Relaxed structures from a DFT study of CF3 adsorbed on bare Cu(111)

They can include metastable forms and reference structures, such as a clean host or a free molecule. Learned potentials proposed many of the starting structures, and made any amorphous part.

A slab (CCu64F3), relaxed in r2SCAN+rVV10 with the first 32 atoms held:
68
Lattice="10.07 0 0 -5.035 8.7209 0 0 0 23" pbc="T T F"
Cu 0 1.454 5
Cu 2.518 1.454 5
Cu 5.035 1.454 5
Cu 7.553 1.454 5
Cu -1.259 3.634 5
Cu 1.259 3.634 5
Cu 3.776 3.634 5
Cu 6.294 3.634 5
Cu -2.518 5.814 5
Cu 0 5.814 5
Cu 2.518 5.814 5
Cu 5.035 5.814 5
Cu -3.776 7.994 5
Cu -1.259 7.994 5
Cu 1.259 7.994 5
Cu 3.776 7.994 5
Cu 1.259 0.727 7.056
Cu 3.776 0.727 7.056
Cu 6.294 0.727 7.056
Cu 8.811 0.727 7.056
Cu 0 2.907 7.056
Cu 2.518 2.907 7.056
Cu 5.035 2.907 7.056
Cu 7.553 2.907 7.056
Cu -1.259 5.087 7.056
Cu 1.259 5.087 7.056
Cu 3.776 5.087 7.056
Cu 6.294 5.087 7.056
Cu -2.518 7.267 7.056
Cu 0 7.267 7.056
Cu 2.518 7.267 7.056
Cu 5.035 7.267 7.056
Cu 2.496 0.011 9.113
Cu 4.985 0.015 9.113
Cu 7.515 0.021 9.095
Cu 10.041 0.02 9.099
Cu 1.225 2.198 9.094
Cu 3.743 2.195 9.099
Cu 6.256 2.196 9.098
Cu 8.776 2.201 9.092
Cu -0.038 4.385 9.099
Cu 2.483 4.38 9.095
Cu 5.001 4.38 9.095
Cu 7.519 4.382 9.094
Cu -1.295 6.576 9.113
Cu 1.219 6.562 9.099
Cu 3.742 6.561 9.095
Cu 6.263 6.564 9.099
Cu -0.047 1.482 11.121
Cu 2.467 1.497 11.112
Cu 5 1.496 11.125
Cu 7.512 1.481 11.123
Cu -1.304 3.655 11.123
Cu 1.215 3.659 11.124
Cu 3.734 3.664 11.125
Cu 6.25 3.659 11.127
Cu -2.573 5.82 11.112
Cu -0.034 5.825 11.125
Cu 2.48 5.836 11.124
Cu 4.988 5.835 11.125
Cu -3.836 8.016 11.127
Cu 1.235 8.018 11.112
Cu 3.733 8.02 11.124
Cu -1.3 8.017 11.232
C -1.324 8.037 13.199
F 4.414 0.353 13.748
F -2.58 8.142 13.736
F -0.794 6.912 13.768

A slab (CCu64F3), relaxed in r2SCAN+rVV10 with the first 32 atoms held:
68
Lattice="10.07 0 0 -5.035 8.7209 0 0 0 23" pbc="T T F"
Cu 0 1.454 5
Cu 2.518 1.454 5
Cu 5.035 1.454 5
Cu 7.553 1.454 5
Cu -1.259 3.634 5
Cu 1.259 3.634 5
Cu 3.776 3.634 5
Cu 6.294 3.634 5
Cu -2.518 5.814 5
Cu 0 5.814 5
Cu 2.518 5.814 5
Cu 5.035 5.814 5
Cu -3.776 7.994 5
Cu -1.259 7.994 5
Cu 1.259 7.994 5
Cu 3.776 7.994 5
Cu 1.259 0.727 7.056
Cu 3.776 0.727 7.056
Cu 6.294 0.727 7.056
Cu 8.811 0.727 7.056
Cu 0 2.907 7.056
Cu 2.518 2.907 7.056
Cu 5.035 2.907 7.056
Cu 7.553 2.907 7.056
Cu -1.259 5.087 7.056
Cu 1.259 5.087 7.056
Cu 3.776 5.087 7.056
Cu 6.294 5.087 7.056
Cu -2.518 7.267 7.056
Cu 0 7.267 7.056
Cu 2.518 7.267 7.056
Cu 5.035 7.267 7.056
Cu 2.481 0.017 9.096
Cu 5 0.02 9.091
Cu 7.519 0.016 9.096
Cu 10.036 0.015 9.098
Cu 1.224 2.2 9.095
Cu 3.743 2.203 9.096
Cu 6.256 2.204 9.097
Cu 8.777 2.2 9.095
Cu -0.034 4.38 9.095
Cu 2.487 4.383 9.099
Cu 4.999 4.396 9.113
Cu 7.514 4.383 9.099
Cu -1.298 6.561 9.097
Cu 1.228 6.561 9.097
Cu 3.756 6.552 9.114
Cu 6.244 6.554 9.114
Cu -0.042 1.484 11.126
Cu 2.474 1.478 11.127
Cu 4.99 1.474 11.121
Cu 7.509 1.478 11.124
Cu 3.72 3.642 11.118
Cu 6.261 3.644 11.119
Cu -1.297 3.656 11.124
Cu 1.211 3.655 11.126
Cu -2.543 5.837 11.118
Cu -0.043 5.839 11.124
Cu 2.456 5.834 11.12
Cu -3.812 8.038 11.119
Cu -1.299 8.022 11.121
Cu 1.211 8.022 11.12
Cu 3.728 8.037 11.118
Cu 4.995 5.837 11.234
C 4.969 5.847 13.202
F 3.852 6.429 13.738
F 5.015 4.599 13.758
F 6.018 6.521 13.762

A slab (CCu64F3), relaxed in rev-vdW-DF2 with the first 32 atoms held:
68
Lattice="10.204 0 0 -5.102 8.8369 0 0 0 23.3059" pbc="T T F"
Cu 0 1.473 5.066
Cu 2.551 1.473 5.066
Cu 5.102 1.473 5.066
Cu 7.653 1.473 5.066
Cu -1.276 3.682 5.066
Cu 1.276 3.682 5.066
Cu 3.826 3.682 5.066
Cu 6.378 3.682 5.066
Cu -2.551 5.891 5.066
Cu 0 5.891 5.066
Cu 2.551 5.891 5.066
Cu 5.102 5.891 5.066
Cu -3.826 8.1 5.066
Cu -1.276 8.1 5.066
Cu 1.276 8.1 5.066
Cu 3.826 8.1 5.066
Cu 1.276 0.737 7.15
Cu 3.826 0.737 7.15
Cu 6.378 0.737 7.15
Cu 8.928 0.737 7.15
Cu 0 2.946 7.15
Cu 2.551 2.946 7.15
Cu 5.102 2.946 7.15
Cu 7.653 2.946 7.15
Cu -1.276 5.155 7.15
Cu 1.276 5.155 7.15
Cu 3.826 5.155 7.15
Cu 6.378 5.155 7.15
Cu -2.551 7.364 7.15
Cu 0 7.364 7.15
Cu 2.552 7.364 7.15
Cu 5.102 7.364 7.15
Cu 2.536 0.007 9.236
Cu 5.053 0.011 9.236
Cu 7.618 0.019 9.212
Cu 10.177 0.019 9.215
Cu 1.244 2.224 9.212
Cu 3.797 2.222 9.216
Cu 6.345 2.224 9.214
Cu 8.896 2.228 9.211
Cu -0.034 4.44 9.215
Cu 2.52 4.436 9.214
Cu 5.071 4.436 9.213
Cu 7.624 4.438 9.211
Cu 1.24 6.647 9.216
Cu 3.796 6.646 9.214
Cu 6.35 6.649 9.216
Cu -1.308 6.665 9.236
Cu -0.041 1.497 11.27
Cu 2.507 1.514 11.257
Cu 5.074 1.514 11.265
Cu 7.619 1.497 11.271
Cu -1.315 3.7 11.271
Cu 1.238 3.703 11.272
Cu 3.79 3.71 11.273
Cu 6.34 3.704 11.275
Cu -2.601 5.894 11.258
Cu -0.027 5.897 11.266
Cu 2.519 5.91 11.272
Cu 5.06 5.909 11.273
Cu -3.883 8.118 11.267
Cu 1.258 8.121 11.258
Cu 3.789 8.123 11.272
Cu -1.31 8.12 11.408
C -1.331 8.137 13.397
F 4.427 0.381 13.944
F -2.598 8.178 13.937
F -0.736 7.033 13.964

A slab (CCu64F3), relaxed in vdW-DF2 with the first 32 atoms held:
68
Lattice="10.6168 0 0 -5.3084 9.1944 0 0 0 24.2489" pbc="T T F"
Cu 0 1.533 5.271
Cu 2.655 1.533 5.271
Cu 5.308 1.533 5.271
Cu 7.963 1.533 5.271
Cu -1.327 3.831 5.271
Cu 1.327 3.831 5.271
Cu 3.981 3.831 5.271
Cu 6.636 3.831 5.271
Cu -2.655 6.13 5.271
Cu 0 6.13 5.271
Cu 2.655 6.13 5.271
Cu 5.308 6.13 5.271
Cu -3.981 8.428 5.271
Cu -1.327 8.428 5.271
Cu 1.327 8.428 5.271
Cu 3.981 8.428 5.271
Cu 1.327 0.766 7.439
Cu 3.981 0.766 7.439
Cu 6.636 0.766 7.439
Cu 9.289 0.766 7.439
Cu 0 3.065 7.439
Cu 2.655 3.065 7.439
Cu 5.308 3.065 7.439
Cu 7.963 3.065 7.439
Cu -1.327 5.363 7.439
Cu 1.327 5.363 7.439
Cu 3.981 5.363 7.439
Cu 6.636 5.363 7.439
Cu -2.655 7.662 7.439
Cu 0 7.662 7.439
Cu 2.655 7.662 7.439
Cu 5.308 7.662 7.439
Cu 5.262 0 9.625
Cu 7.94 0.014 9.578
Cu 10.6 0.014 9.582
Cu 1.306 2.307 9.578
Cu 3.963 2.303 9.585
Cu 6.615 2.307 9.581
Cu 9.269 2.31 9.58
Cu -0.024 4.612 9.581
Cu 2.634 4.609 9.583
Cu 5.289 4.609 9.583
Cu 7.945 4.609 9.578
Cu -1.349 6.936 9.625
Cu 1.301 6.909 9.585
Cu 3.961 6.908 9.583
Cu 6.622 6.911 9.585
Cu -2.651 9.191 9.622
Cu -0.024 1.547 11.731
Cu 7.949 1.547 11.733
Cu 2.622 1.578 11.708
Cu 5.306 1.579 11.718
Cu -1.348 3.836 11.733
Cu 1.307 3.841 11.736
Cu 6.617 3.843 11.739
Cu 3.962 3.852 11.737
Cu -2.696 6.109 11.71
Cu 0 6.109 11.717
Cu 2.643 6.136 11.735
Cu 5.281 6.136 11.737
Cu -4.037 8.433 11.717
Cu 1.345 8.437 11.708
Cu 3.961 8.441 11.737
Cu -1.343 8.436 11.923
C -1.354 8.45 13.951
F 4.637 0.342 14.512
F -0.764 7.32 14.528
F -2.637 8.508 14.511

The free adsorbate (CF3, net moment 1 μB), relaxed in rev-vdW-DF2:
4
CF3
C 0.176 -0.217 -0.116
F -1.037 -0.733 0.057
F 0.71 0.16 1.043
F 0.151 0.791 -0.984

The free adsorbate (CF3, net moment 1 μB), relaxed in vdW-DF2:
4
CF3
C 0.179 -0.22 -0.118
F -1.049 -0.742 0.058
F 0.718 0.162 1.055
F 0.153 0.8 -0.995
